Relaxed point defects in AlIn3P4 (P-4m2)

Each is one defect in a periodic cell, named by the atoms that it adds and removes. Nearby atoms may have rearranged, and its site needn't be the most stable one. Unless it was free, the lattice is the bulk crystal's, which may come from another functional.

One In vacancy (Al8In23P32, net moment 1 μB), relaxed in r2SCAN:
63
Lattice="8.1889 8.1889 0 -8.1889 8.1889 0 0 16.3779 11.6055" pbc="T T T"
Al 0.002 4.165 0.041
P 0.002 2.046 1.244
P 0.001 14.285 1.248
P -4.108 6.163 1.276
P 0.001 6.205 1.315
P 4.11 6.163 1.277
P -4.137 10.232 1.288
P 0.002 10.246 1.273
P 4.14 10.231 1.288
In -2.059 6.145 2.828
In 2.061 6.145 2.829
In -6.206 10.233 2.837
In -2.067 10.201 2.783
In 2.071 10.202 2.782
In 6.209 10.233 2.836
In -2.019 14.263 2.792
In 2.022 14.263 2.791
P -2.085 12.233 4.311
P 2.088 12.233 4.31
P -1.989 20.463 4.33
P 1.99 20.463 4.331
P -1.81 16.288 4.384
P 1.814 16.289 4.384
P -6.061 16.386 4.351
P 6.064 16.385 4.351
P 0.002 16.405 5.734
In 0.002 12.281 5.751
In -4.037 20.43 5.816
In 4.041 20.43 5.817
In 0.002 24.582 5.817
In -3.97 16.407 5.869
In 3.974 16.407 5.869
In 0 20.263 5.989
P 0.002 14.515 7.047
P -4.082 22.506 7.301
P 0.002 22.512 7.304
P 4.086 22.507 7.301
P 0.002 26.655 7.333
P -3.811 18.439 7.39
P 3.815 18.438 7.389
In -2.027 14.411 8.745
In 2.03 14.41 8.745
In -6.02 18.439 8.777
In 6.024 18.44 8.776
In -1.517 18.492 8.784
In 1.521 18.491 8.786
In -2.03 22.546 8.829
In 2.033 22.546 8.828
P -6.179 24.604 10.306
P -2.065 24.604 10.338
P 2.068 24.603 10.338
P 6.181 24.605 10.306
P -2.047 28.699 10.278
P 2.05 28.699 10.278
P -2.019 20.502 10.354
P 2.023 20.503 10.355
Al -4.081 20.486 11.593
Al 4.085 20.486 11.594
Al -4.127 24.587 11.585
Al 0.001 24.598 11.596
Al 4.13 24.586 11.585
Al 0.001 28.641 11.555
Al 0.001 32.722 11.603
